Relaxed structures from a DFT study of the midpoint of the slip by 1/6[11-2] on (111) in a random fcc Ag0.833Al0.167 alloy

They can include metastable forms and reference structures, such as a clean host or a free molecule. Learned potentials proposed many of the starting structures, and made any amorphous part.

The alloy (Ag60Al12), relaxed in r2SCAN with the slip held at 50% of its length:
72
Lattice="8.6458 -4.9917 0 0 9.9833 0 -0.7205 0.416 14.1779" pbc="T T T"
Ag 5.061 -1.315 1.343
Ag 7.944 -1.248 1.311
Ag 3.558 1.185 1.277
Ag 6.475 1.247 1.335
Ag 5.082 3.787 1.327
Al 6.482 6.24 1.292
Ag 0.726 6.309 1.329
Ag 3.62 6.312 1.269
Al 2.121 -1.195 1.364
Ag 0.701 1.276 1.356
Ag 2.195 3.768 1.357
Ag 7.901 3.818 1.358
Ag 7.816 -2.962 3.647
Ag 3.587 -0.441 3.667
Ag 6.438 -0.407 3.683
Ag 5.01 2.119 3.679
Ag 7.906 2.104 3.696
Ag 0.686 4.57 3.671
Ag 3.68 4.625 3.666
Al 6.527 4.554 3.688
Ag 2.203 7.057 3.67
Al 5.02 7.073 3.688
Ag 0.739 9.555 3.682
Ag 2.146 2.123 3.777
Ag 7.951 -4.531 6.035
Ag 6.444 -2.053 6.005
Ag 7.937 0.405 6.032
Al 0.647 2.903 5.972
Al 3.629 2.906 6.021
Ag 6.498 2.948 6.019
Ag 2.165 5.27 6.03
Ag 5.052 5.411 5.986
Ag 2.128 0.471 6.118
Ag 5.015 0.49 6.056
Ag 0.772 7.882 6.051
Ag 3.592 7.901 6.063
Ag 7.976 -1.293 8.321
Ag 2.152 3.619 8.321
Ag 4.999 3.675 8.336
Ag 5.028 -1.297 8.429
Ag 3.556 1.133 8.44
Al 0.682 1.224 8.428
Ag 6.521 1.225 8.403
Ag 7.959 3.772 8.384
Ag 3.619 6.188 8.439
Ag 6.479 6.22 8.377
Ag 0.758 6.274 8.397
Al 2.183 8.691 8.398
Al 5.1 -2.921 10.738
Ag 7.899 -2.919 10.7
Ag 0.756 -0.403 10.683
Ag 6.51 -0.429 10.731
Ag 2.153 2.079 10.744
Ag 5.051 2.074 10.731
Al 3.574 4.499 10.697
Ag 0.766 4.588 10.715
Ag 6.393 4.585 10.728
Ag 3.62 -0.492 10.822
Ag 7.962 2.11 10.78
Ag 2.261 7.043 10.753
Al 2.145 0.5 13.035
Ag 7.967 -4.581 13.059
Al 3.621 -2.072 13.1
Ag 6.423 -2.091 13.103
Ag 4.964 0.417 13.119
Ag 7.913 0.445 13.086
Ag 0.695 2.924 13.095
Ag 3.582 2.941 13.066
Ag 6.503 2.926 13.11
Ag 2.158 5.426 13.069
Ag 5.002 5.463 13.063
Ag 0.867 8.003 13.147

The alloy (Ag60Al12), relaxed in r2SCAN with the slip held at 50% of its length:
72
Lattice="8.6458 -4.9917 0 0 9.9833 0 0 -0.8319 14.1727" pbc="T T T"
Al 7.222 -4.148 1.184
Ag 5.721 -1.661 1.2
Ag 8.619 -1.7 1.222
Ag 1.461 0.806 1.243
Ag 5.802 3.376 1.249
Al 2.876 -1.623 1.292
Ag 4.262 0.834 1.269
Ag 7.188 0.82 1.257
Ag 2.886 3.381 1.275
Ag 8.626 3.364 1.309
Ag 1.46 5.879 1.268
Ag 4.39 5.882 1.275
Ag 8.52 -4.194 3.58
Ag 4.294 -1.691 3.635
Ag 7.154 -1.635 3.641
Ag 5.751 0.877 3.685
Ag 1.408 3.309 3.663
Ag 4.41 3.349 3.667
Al 7.242 3.303 3.676
Ag 2.924 5.769 3.699
Ag 0.002 5.852 3.681
Al 5.729 5.851 3.68
Ag 1.465 8.318 3.651
Ag 2.859 0.878 3.783
Ag 7.17 -3.297 5.968
Ag 5.733 -0.773 6.03
Al 4.354 1.649 6.012
Al 1.36 1.659 5.959
Ag 7.22 1.702 6.009
Ag 2.889 4.013 6.035
Ag 0.012 4.149 6.013
Ag 5.775 4.173 5.969
Ag 1.491 6.636 6.04
Ag 0.025 9.201 5.995
Ag 2.845 -0.777 6.106
Ag 4.311 6.657 6.058
Ag 2.871 2.359 8.311
Ag 5.716 2.435 8.317
Ag 0.049 2.455 8.298
Ag 7.205 4.977 8.346
Ag 5.748 -2.547 8.419
Ag 4.278 -0.123 8.419
Al 1.399 -0.025 8.411
Ag 7.236 -0.014 8.374
Ag 4.336 4.941 8.433
Ag 1.478 5.023 8.391
Al 2.904 7.439 8.387
Ag 0.044 7.522 8.367
Ag 8.619 -4.168 10.678
Ag 7.234 -1.664 10.698
Ag 2.88 0.819 10.738
Ag 5.763 0.835 10.704
Ag 1.492 3.336 10.71
Al 4.288 3.258 10.682
Ag 7.117 3.34 10.707
Al 5.816 5.805 10.708
Ag 1.475 8.332 10.685
Ag 4.341 -1.74 10.819
Ag 2.986 5.793 10.753
Ag 0.033 5.851 10.761
Ag 7.134 -3.326 13.035
Ag 5.72 4.209 13.02
Al 2.864 -0.76 13.063
Ag 5.714 -0.807 13.081
Ag 1.433 1.657 13.068
Ag 4.317 1.684 13.06
Ag 7.238 1.672 13.084
Ag 0.013 4.175 13.075
Ag 2.896 4.18 13.08
Ag 8.642 4.175 13.069
Al 4.309 6.669 13.115
Ag 1.56 6.754 13.125

The alloy (Ag60Al12), relaxed in r2SCAN with the slip held at 50% of its length:
72
Lattice="8.6458 -4.9917 0 0 9.9833 0 0.7205 0.416 14.1702" pbc="T T T"
Al 7.214 5.836 1.145
Ag 5.742 -1.693 1.25
Ag 8.638 -1.679 1.231
Ag 1.47 0.822 1.226
Ag 7.174 0.828 1.239
Ag 5.799 3.394 1.236
Ag 8.642 3.37 1.248
Ag 4.345 5.893 1.213
Ag 4.277 0.832 1.251
Ag 2.907 3.372 1.301
Ag 1.443 5.854 1.256
Al 2.859 8.347 1.297
Ag 8.488 -3.424 3.511
Al 7.257 4.117 3.524
Al 5.74 6.706 3.543
Ag 4.295 -0.815 3.594
Ag 7.156 -0.825 3.6
Ag 5.748 1.72 3.625
Ag 8.638 1.664 3.582
Ag 1.42 4.133 3.633
Ag 4.459 4.223 3.641
Ag 2.939 6.651 3.592
Ag 1.435 9.126 3.594
Ag 2.829 1.702 3.692
Ag 6.454 5.386 5.811
Ag 7.935 2.97 5.946
Ag 5.033 -2.12 5.994
Ag 7.924 -2.059 5.989
Ag 0.781 0.5 6.005
Ag 6.462 0.466 6.043
Al 2.106 2.929 6.006
Al 5.066 2.879 6.024
Ag 3.563 5.278 6.048
Ag 0.712 5.413 6.016
Ag 2.2 7.898 6.029
Ag 3.594 0.463 6.101
Ag 7.905 -3.774 8.301
Ag 3.596 3.611 8.324
Ag 0.768 3.707 8.314
Ag 6.445 3.687 8.27
Al 3.636 -1.305 8.364
Ag 6.461 -1.298 8.393
Ag 4.999 1.127 8.426
Al 2.114 1.213 8.401
Ag 7.959 1.249 8.368
Ag 5.068 6.187 8.394
Ag 2.201 6.279 8.384
Ag 0.761 8.767 8.352
Al 6.54 -2.92 10.681
Ag 2.202 -0.407 10.667
Ag 7.95 -0.411 10.687
Ag 0.684 2.068 10.659
Ag 3.59 2.066 10.736
Ag 6.48 2.09 10.691
Al 5.015 4.502 10.657
Ag 2.208 4.585 10.702
Ag 7.835 4.589 10.681
Ag 3.716 7.031 10.731
Ag 0.757 7.101 10.747
Ag 5.066 -0.498 10.809
Ag 7.859 -2.074 13.034
Ag 0.723 0.436 13.042
Al 3.584 0.483 13.042
Ag 6.442 5.462 12.993
Al 5.037 -2.048 13.099
Ag 6.433 0.426 13.082
Ag 2.152 2.912 13.065
Ag 5.038 2.933 13.058
Ag 7.95 2.919 13.058
Ag 0.724 5.424 13.064
Ag 3.614 5.418 13.056
Ag 2.285 7.991 13.102

The alloy (Ag60Al12), relaxed in r2SCAN with the slip held at 50% of its length:
72
Lattice="8.6458 -4.9917 0 0 9.9833 0 -0.7205 0.416 14.1787" pbc="T T T"
Al 7.224 -4.158 1.165
Ag 5.752 -1.704 1.235
Ag 1.468 0.816 1.203
Ag 4.28 0.831 1.23
Ag 7.181 0.833 1.226
Ag -0.008 3.303 1.194
Ag 2.891 3.366 1.246
Ag 5.802 3.402 1.204
Ag 1.433 5.869 1.238
Ag 4.342 5.901 1.177
Al 2.864 -1.631 1.27
Ag -0.01 8.365 1.268
Ag -0.093 1.599 3.516
Ag 4.382 4.202 3.545
Ag 4.312 -0.855 3.551
Ag 7.166 -0.82 3.573
Ag 5.744 1.715 3.586
Ag 1.397 4.148 3.577
Al 7.259 4.143 3.574
Ag 2.903 6.644 3.565
Ag -0.015 6.681 3.616
Al 5.746 6.658 3.557
Ag 1.454 9.137 3.592
Ag 2.855 1.709 3.677
Ag 5.782 4.986 5.822
Ag 7.177 -2.459 5.873
Al 1.354 2.506 5.88
Al 4.319 2.465 5.915
Ag 7.19 2.546 5.93
Ag 2.896 4.861 5.931
Ag 0.011 4.998 5.945
Ag 4.338 7.446 5.904
Ag 2.873 0.008 5.967
Ag 0.026 0.087 5.966
Ag 5.73 0.058 5.959
Ag 1.489 7.493 5.996
Ag 5.024 3.673 8.227
Ag 7.916 -1.266 8.333
Ag 2.113 3.619 8.306
Ag 6.495 6.209 8.286
Ag 5.003 -1.311 8.378
Al 0.695 1.237 8.385
Ag 3.578 1.153 8.361
Ag 6.529 1.241 8.374
Ag 8 3.768 8.355
Ag 3.615 6.167 8.39
Ag 0.755 6.258 8.382
Al 2.188 8.683 8.379
Al 3.572 4.488 10.629
Al 5.105 -2.918 10.661
Ag 7.894 -2.93 10.651
Ag 0.759 -0.403 10.667
Ag 6.495 -0.411 10.704
Ag 2.164 2.061 10.704
Ag 5.041 2.097 10.677
Ag 7.962 2.111 10.745
Ag 0.76 4.58 10.701
Ag 6.392 4.589 10.66
Ag 2.275 7.035 10.72
Ag 3.623 -0.486 10.779
Ag 7.918 -4.562 13.043
Ag 6.416 -2.082 13.028
Al 2.143 0.488 13.025
Ag 0.712 2.901 13.039
Ag 3.598 2.933 13.035
Ag 2.168 5.423 13.038
Ag 4.995 5.461 12.971
Al 3.603 -2.046 13.075
Ag 4.99 0.425 13.072
Ag 7.934 0.434 13.059
Ag 6.517 2.921 13.055
Ag 0.847 8.001 13.099

The alloy (Ag60Al12), relaxed in r2SCAN with the slip held at 50% of its length:
72
Lattice="8.6458 -4.9917 0 0 9.9833 0 0 -0.8319 14.1775" pbc="T T T"
Al 7.223 -4.151 1.144
Ag 5.749 -1.705 1.208
Ag 8.639 -1.693 1.176
Ag 1.474 0.815 1.187
Ag 4.285 0.827 1.208
Ag 7.177 0.827 1.194
Ag 5.799 3.414 1.183
Ag 1.43 5.864 1.231
Ag 4.341 5.902 1.173
Al 2.865 -1.625 1.266
Ag 2.9 3.358 1.255
Ag 8.63 3.374 1.256
Ag 8.549 -3.394 3.497
Ag 4.31 -0.85 3.544
Ag 7.159 -0.824 3.547
Ag 5.745 1.732 3.546
Al 5.744 -3.317 3.563
Ag 1.461 -0.849 3.572
Ag 8.623 1.679 3.589
Ag 1.398 4.139 3.566
Al 7.249 4.147 3.564
Ag 4.393 4.21 3.56
Ag 2.908 6.636 3.553
Ag 2.865 1.704 3.679
Ag 4.313 -2.504 5.907
Ag 7.173 -2.47 5.865
Ag 0.02 0.052 5.91
Ag 5.744 0.093 5.903
Al 1.371 2.488 5.867
Al 4.353 2.49 5.92
Ag 7.214 2.543 5.907
Ag 2.883 4.856 5.936
Ag 0.011 4.979 5.923
Ag 5.771 4.997 5.866
Ag 2.844 0.034 5.997
Ag 1.489 7.451 5.951
Ag 5.748 -1.667 8.236
Ag 0.044 3.246 8.198
Ag 2.871 3.195 8.241
Ag 5.706 3.255 8.235
Ag 7.174 -4.203 8.269
Al 2.914 -1.703 8.27
Ag 4.28 0.742 8.276
Al 1.383 0.793 8.293
Ag 7.258 0.799 8.287
Ag 1.493 5.83 8.334
Ag 4.339 5.828 8.306
Ag 0.056 8.343 8.26
Ag 8.625 -4.156 10.636
Ag 7.218 -1.648 10.641
Al 4.305 3.252 10.648
Al 5.82 5.828 10.649
Ag 4.314 -1.733 10.685
Ag 2.858 0.823 10.666
Ag 5.761 0.844 10.67
Ag 1.473 3.349 10.678
Ag 7.135 3.354 10.656
Ag 0.038 5.853 10.745
Ag 1.476 8.301 10.671
Ag 3.021 5.73 10.764
Ag 7.145 -3.321 12.995
Al 2.872 -0.751 13
Ag 5.699 -0.837 13.026
Ag 1.438 1.647 13.023
Ag 4.319 1.681 13.016
Ag 7.231 1.673 13.04
Ag 0.003 4.169 13.038
Ag 5.712 4.229 12.954
Ag 8.639 4.172 13.03
Al 4.327 6.712 13.05
Ag 2.881 4.153 13.062
Ag 1.575 6.753 13.105

The alloy (Ag60Al12), relaxed in r2SCAN with the slip held at 50% of its length:
72
Lattice="8.6458 -4.9917 0 0 9.9833 0 0.7205 0.416 14.1736" pbc="T T T"
Ag 5.739 -1.699 1.214
Ag 8.645 -1.669 1.191
Ag 1.468 0.825 1.201
Ag 4.285 0.832 1.186
Ag 7.175 0.824 1.162
Ag 2.916 3.366 1.217
Ag 5.809 3.396 1.167
Ag 8.637 3.371 1.21
Al 7.219 5.835 1.151
Ag 1.449 5.862 1.18
Ag 4.328 5.892 1.166
Al 2.841 8.342 1.263
Ag 8.548 -3.38 3.503
Ag 4.294 -0.847 3.544
Ag 7.147 -0.823 3.544
Ag 5.743 1.711 3.534
Ag 8.625 1.674 3.536
Ag 1.411 4.145 3.533
Al 7.258 4.149 3.536
Ag 4.406 4.202 3.529
Ag 2.916 6.638 3.543
Al 5.741 6.665 3.553
Ag 1.451 9.136 3.558
Ag 2.865 1.71 3.664
Ag 5.783 5.001 5.834
Ag 7.162 -2.463 5.878
Ag 8.656 -0.018 5.879
Ag 5.722 0.078 5.92
Al 1.368 2.488 5.858
Al 4.352 2.486 5.896
Ag 7.224 2.534 5.855
Ag 2.893 4.841 5.897
Ag 8.671 5.045 5.901
Ag 1.491 7.461 5.909
Ag 4.312 7.486 5.935
Ag 2.842 0.055 6
Ag 8.709 -1.714 8.19
Ag 7.23 0.808 8.226
Ag 2.889 3.198 8.218
Ag 5.73 3.269 8.171
Ag 8.679 3.36 8.231
Ag 1.473 5.839 8.235
Ag 7.203 5.818 8.244
Ag 5.728 -1.704 8.323
Ag 4.258 0.698 8.333
Al 1.408 0.816 8.312
Ag 4.348 5.775 8.286
Al 2.903 8.277 8.265
Ag 5.772 1.669 10.545
Al 4.293 4.108 10.53
Ag 1.463 9.14 10.537
Ag 8.622 -3.358 10.581
Ag 7.266 -0.847 10.564
Ag 8.657 1.674 10.583
Ag 1.511 4.161 10.596
Ag 7.081 4.177 10.594
Ag 2.942 6.656 10.554
Al 5.797 6.665 10.613
Ag 2.894 1.63 10.678
Ag 4.391 -0.887 10.823
Ag 3.621 5.405 12.944
Ag 7.9 -2.05 13.042
Ag 0.731 0.446 13.016
Ag 6.388 0.386 12.989
Ag 2.158 2.922 13.045
Ag 5.027 2.922 12.954
Ag 7.941 2.927 12.988
Ag 0.717 5.442 13.003
Ag 6.472 5.496 12.993
Ag 2.278 7.993 13.041
Al 5.039 -2.077 13.106
Al 3.57 0.469 13.067

The alloy (Ag60Al12), relaxed in r2SCAN with the slip held at 50% of its length:
72
Lattice="8.6473 -4.9925 0 0 9.985 0 -0.7206 0.416 14.1769" pbc="T T T"
Ag 2.228 3.82 1.142
Al 2.113 -1.19 1.337
Ag 0.729 1.3 1.253
Ag 7.964 3.783 1.27
Al 3.608 6.219 1.33
Ag 6.427 -3.682 1.409
Ag 4.922 -1.292 1.369
Ag 7.955 -1.225 1.393
Ag 3.606 1.231 1.387
Ag 6.508 1.223 1.35
Ag 5.098 3.73 1.355
Ag 0.772 6.299 1.361
Ag 0.756 -0.407 3.643
Ag 3.621 4.636 3.63
Ag 2.272 7.102 3.597
Al 5.098 -2.896 3.735
Al 8.011 -2.933 3.652
Ag 6.503 -0.472 3.704
Ag 3.62 -0.405 3.728
Ag 2.121 2.126 3.665
Ag 5.04 2.103 3.695
Ag 7.914 2.073 3.693
Ag 6.53 4.645 3.703
Ag 0.728 4.612 3.771
Ag 7.969 -4.566 6.012
Ag 6.488 -2.086 6.005
Ag 3.587 2.918 6.016
Ag 6.526 2.904 6.038
Al 2.191 5.345 6.021
Ag 5.023 5.394 6.028
Ag 0.776 7.762 5.986
Ag 3.602 7.856 6.019
Ag 2.154 0.351 6.113
Ag 5.07 0.435 6.057
Al 7.892 0.402 6.093
Ag 0.697 2.931 6.057
Al 0.716 1.267 8.337
Ag 8.027 3.741 8.329
Ag 6.545 -3.757 8.392
Ag 4.981 -1.258 8.395
Ag 7.932 -1.284 8.431
Ag 3.509 1.214 8.444
Ag 6.477 1.23 8.383
Ag 2.166 3.732 8.386
Ag 5.064 3.718 8.401
Ag 0.737 6.198 8.353
Ag 3.605 6.231 8.365
Al 2.183 8.673 8.404
Ag 0.716 -0.379 10.633
Al 7.849 -2.92 10.724
Ag 7.902 2.069 10.736
Al 0.687 4.629 10.681
Ag 6.467 4.554 10.728
Ag 2.125 7.07 10.735
Ag 5.081 -2.916 10.755
Ag 3.574 -0.439 10.789
Ag 6.524 -0.431 10.756
Ag 1.973 2.143 10.762
Ag 4.968 2.064 10.757
Ag 3.537 4.593 10.759
Ag 7.922 -4.517 12.984
Al 2.177 5.465 13.001
Ag 6.536 -2.084 13.122
Ag 5.057 0.377 13.117
Al 0.703 2.914 13.061
Ag 3.499 2.939 13.109
Ag 6.45 2.882 13.087
Ag -0.581 5.375 13.089
Ag 5.024 5.387 13.12
Ag 3.567 7.835 13.145
Ag 0.703 7.971 13.113
Ag 2.135 0.435 13.157

The alloy (Ag60Al12), relaxed in r2SCAN with the slip held at 50% of its length:
72
Lattice="8.6473 -4.9925 0 0 9.985 0 0 -0.8321 14.1732" pbc="T T T"
Ag 5.706 -1.676 1.221
Al 2.856 -1.58 1.238
Ag 7.245 0.8 1.193
Ag 0.029 3.358 1.248
Ag 2.884 3.436 1.213
Ag 1.577 5.95 1.208
Ag 0.019 8.33 1.193
Ag 4.286 0.811 1.281
Ag 1.396 0.872 1.3
Ag 5.767 3.258 1.264
Al 4.379 5.824 1.293
Ag 7.139 -4.175 1.453
Ag 4.322 -1.645 3.643
Ag 5.798 0.883 3.631
Ag 0.021 5.811 3.615
Ag 2.994 5.804 3.607
Ag 1.467 8.323 3.615
Ag 7.226 -1.716 3.653
Ag 2.859 0.837 3.722
Al 0.065 0.852 3.712
Ag 1.45 3.336 3.744
Ag 4.339 3.344 3.692
Ag 7.242 3.462 3.659
Al 5.784 5.87 3.783
Ag 7.211 -3.315 6.011
Al 8.605 -0.852 6.028
Ag 5.782 -0.822 5.992
Ag 4.334 1.65 6.036
Ag 7.256 1.656 5.983
Al 2.906 4.092 6.012
Ag 5.758 4.154 6.027
Ag 1.482 6.507 5.958
Ag 4.31 6.624 6.001
Ag 0.038 9.168 5.992
Ag 2.867 -0.907 6.098
Ag 1.427 1.691 6.074
Al 1.433 0.014 8.328
Ag 7.191 -0.024 8.318
Ag 1.45 4.938 8.322
Ag 4.326 4.988 8.347
Ag 0.092 7.49 8.305
Ag 5.695 -2.504 8.372
Ag 4.224 -0.04 8.422
Ag 0.013 2.458 8.433
Ag 2.903 2.488 8.383
Ag 5.806 2.483 8.39
Ag 7.271 4.987 8.395
Al 2.891 7.42 8.381
Ag 1.426 8.362 10.618
Al 8.577 -4.168 10.742
Ag 7.238 -1.681 10.715
Ag 5.693 0.818 10.709
Ag 8.611 0.816 10.672
Ag 7.187 3.327 10.749
Al 1.428 3.374 10.683
Ag 2.851 5.807 10.704
Ag 4.283 -1.695 10.757
Ag 2.686 0.904 10.753
Ag 4.271 3.35 10.755
Ag 5.799 5.818 10.76
Ag 5.785 -0.843 13.047
Ag 7.194 1.656 13.043
Ag 0.154 4.128 13.038
Al 2.901 4.18 13.034
Ag 8.627 4.236 13.046
Ag 1.428 6.707 13.019
Ag 7.249 -3.324 13.098
Ag 2.857 -0.822 13.113
Al 1.436 1.643 13.125
Ag 4.248 1.662 13.069
Ag 4.259 6.606 13.139
Ag 5.703 4.156 13.181

The alloy (Ag60Al12), relaxed in r2SCAN with the slip held at 50% of its length:
72
Lattice="8.6473 -4.9925 0 0 9.985 0 0.7206 0.416 14.1769" pbc="T T T"
Ag 5.65 -1.714 1.243
Ag 8.687 -1.661 1.247
Ag 7.252 0.803 1.223
Ag 1.434 0.874 1.224
Ag 8.66 3.337 1.211
Ag 2.906 3.42 1.2
Ag 1.549 5.907 1.222
Al 2.833 8.414 1.228
Ag 4.322 0.829 1.257
Ag 5.782 3.318 1.255
Al 4.349 5.806 1.257
Ag 7.153 5.862 1.315
Al 8.725 -3.333 3.541
Ag 7.157 -0.922 3.53
Ag 3.006 6.683 3.512
Ag 1.483 9.158 3.538
Ag 4.323 -0.786 3.605
Ag 8.676 1.634 3.632
Ag 2.872 1.717 3.626
Ag 5.796 1.7 3.578
Ag 4.361 4.236 3.608
Ag 7.276 4.238 3.618
Al 5.797 6.671 3.633
Ag 1.391 4.166 3.688
Ag 7.989 -2.068 5.945
Ag 0.729 0.43 5.924
Ag 5.033 -2.127 5.955
Ag 6.506 0.401 5.978
Ag 5.044 2.903 6.012
Ag 7.948 2.886 6.015
Al 3.625 5.358 5.995
Ag 6.46 5.408 6.004
Ag 2.18 7.76 5.955
Ag 3.572 0.347 6.102
Ag 2.197 2.952 6.092
Al 0.69 5.397 6.073
Ag 6.427 -1.265 8.332
Al 2.152 1.249 8.314
Ag 7.904 1.221 8.333
Ag 2.165 6.193 8.321
Ag 5.038 6.243 8.326
Ag 0.816 8.749 8.29
Ag 7.991 -3.758 8.362
Al 3.616 -1.315 8.37
Ag 4.958 1.215 8.409
Ag 0.728 3.694 8.425
Ag 3.627 3.742 8.387
Ag 6.521 3.736 8.386
Ag 2.148 -0.379 10.606
Ag 6.518 -2.916 10.723
Ag 5.017 -0.446 10.734
Ag 7.957 -0.431 10.711
Al 0.648 2.064 10.72
Ag 3.408 2.149 10.738
Ag 6.414 2.068 10.714
Al 2.145 4.619 10.671
Ag 4.986 4.602 10.738
Ag 7.908 4.573 10.733
Ag 0.685 7.063 10.681
Ag 3.568 7.059 10.698
Ag 0.708 0.48 13.018
Ag 0.866 5.376 13.037
Al 3.607 5.437 13.027
Ag 2.149 7.953 13.034
Ag 7.966 -2.07 13.072
Ag 3.597 0.421 13.082
Ag 6.516 0.4 13.062
Al 2.149 2.893 13.103
Ag 4.972 2.913 13.054
Ag 7.912 2.904 13.056
Ag 6.414 5.406 13.131
Ag 4.984 7.858 13.12

The alloy (Ag60Al12), relaxed in r2SCAN with the slip held at 50% of its length:
72
Lattice="8.6473 -4.9925 0 0 9.985 0 -0.7206 0.416 14.1671" pbc="T T T"
Ag 5.675 -1.713 1.246
Al 2.831 -1.572 1.223
Ag 4.327 0.824 1.237
Ag 7.247 0.803 1.218
Ag 1.43 0.871 1.226
Ag 0.032 3.324 1.245
Ag 5.784 3.316 1.247
Ag 2.905 3.424 1.168
Al 4.342 5.82 1.25
Ag 1.538 5.902 1.195
Ag 0.02 8.341 1.209
Ag 7.151 5.854 1.312
Ag 2.958 6.685 3.484
Al 5.819 -3.31 3.621
Ag 7.229 -0.886 3.564
Ag 1.47 -0.826 3.573
Ag 4.334 -0.815 3.577
Al 0.078 1.652 3.576
Ag 2.864 1.698 3.589
Ag 5.768 1.691 3.581
Ag 4.351 4.233 3.567
Ag 7.25 4.227 3.623
Ag 0.006 6.645 3.592
Ag 1.44 4.182 3.654
Ag 4.354 7.422 5.831
Ag 7.208 -2.512 5.868
Ag 0.045 0.018 5.936
Ag 5.809 -0.004 5.919
Ag 7.239 2.475 5.934
Al 2.89 4.946 5.901
Ag 1.499 7.381 5.943
Ag 2.906 -0.079 6.001
Ag 1.392 2.528 5.967
Ag 4.29 2.493 5.951
Al -0.037 5.004 5.959
Ag 5.732 4.968 5.955
Ag 4.972 -1.263 8.308
Ag 7.98 -1.287 8.32
Al 0.732 1.237 8.295
Ag 2.203 3.749 8.321
Ag 7.999 3.742 8.318
Ag 0.705 6.203 8.348
Ag 3.616 6.225 8.252
Ag 6.576 -3.739 8.365
Ag 3.487 1.214 8.402
Ag 6.431 1.24 8.351
Ag 5.081 3.732 8.391
Al 2.161 8.651 8.359
Ag 0.712 -0.377 10.603
Al 0.697 4.62 10.635
Ag 5.068 -2.917 10.698
Al 7.86 -2.927 10.679
Ag 6.537 -0.454 10.662
Ag 3.581 -0.445 10.715
Ag 4.968 2.066 10.712
Ag 7.882 2.071 10.692
Ag 1.963 2.159 10.707
Ag 3.534 4.604 10.712
Ag 6.459 4.578 10.733
Ag 2.139 7.062 10.679
Ag 7.912 -4.51 13.002
Ag 6.528 -2.078 13.044
Ag 5.088 0.391 13.036
Ag 3.531 2.913 13.03
Ag -0.58 5.368 13.019
Al 2.162 5.44 12.987
Ag 0.709 7.953 13.018
Ag 2.156 0.424 13.064
Al 0.712 2.892 13.077
Ag 6.469 2.909 13.053
Ag 4.961 5.412 13.118
Ag 3.544 7.868 13.11

The alloy (Ag60Al12), relaxed in r2SCAN with the slip held at 50% of its length:
72
Lattice="8.6473 -4.9925 0 0 9.985 0 0 -0.8321 14.1829" pbc="T T T"
Ag 5.672 -1.704 1.237
Al 2.829 -1.575 1.195
Ag 4.316 0.818 1.217
Ag 7.237 0.798 1.174
Ag 1.428 0.873 1.191
Ag 0.04 3.33 1.237
Ag 5.786 3.309 1.214
Ag 2.915 3.419 1.151
Al 4.353 5.821 1.228
Ag 1.548 5.899 1.183
Ag 0.013 8.342 1.182
Ag 7.146 -4.123 1.294
Ag 1.469 -0.828 3.536
Ag 8.637 1.644 3.538
Al 0.077 1.654 3.545
Ag 5.762 1.686 3.546
Ag 4.354 4.237 3.547
Ag 2.982 6.687 3.466
Al 5.812 -3.3 3.629
Ag 7.227 -0.884 3.551
Ag 4.337 -0.821 3.587
Ag 2.863 1.696 3.561
Ag 1.449 4.19 3.644
Ag 7.244 4.224 3.589
Ag 1.482 7.357 5.843
Ag 4.312 -2.556 5.895
Ag 7.214 -2.498 5.871
Ag 0.037 0.017 5.896
Ag 5.787 0.014 5.911
Al 8.609 -0.015 5.935
Ag 1.437 2.511 5.942
Ag 4.315 2.505 5.91
Ag 7.244 2.487 5.902
Al 2.906 4.919 5.925
Ag 5.76 4.987 5.932
Ag 2.873 -0.068 5.985
Ag 7.197 0.815 8.234
Al 1.417 0.855 8.223
Ag 1.476 5.83 8.209
Ag 0.088 8.338 8.21
Ag 7.286 -4.177 8.311
Al 2.923 -1.731 8.258
Ag 5.722 -1.702 8.252
Ag 4.227 0.762 8.307
Ag 0.002 3.349 8.258
Ag 2.86 3.296 8.32
Ag 5.772 3.283 8.287
Ag 4.326 5.794 8.265
Al 1.404 3.371 10.649
Ag 1.446 8.301 10.616
Al 8.563 -4.175 10.703
Ag 4.276 -1.651 10.665
Ag 7.24 -1.69 10.671
Ag 5.714 0.845 10.671
Ag 8.622 0.803 10.652
Ag 2.648 0.924 10.669
Ag 4.279 3.347 10.726
Ag 7.207 3.339 10.688
Ag 2.865 5.776 10.724
Ag 5.784 5.842 10.718
Ag 5.788 -0.854 13.015
Ag 2.868 -0.821 13.041
Ag 4.248 1.65 13.011
Ag 7.19 1.657 13.021
Ag 0.143 4.124 13.018
Al 2.898 4.186 12.999
Ag 8.625 4.222 12.993
Ag 1.428 6.697 13.028
Ag 7.253 -3.315 13.058
Al 1.437 1.647 13.075
Ag 5.69 4.159 13.111
Ag 4.272 6.632 13.108
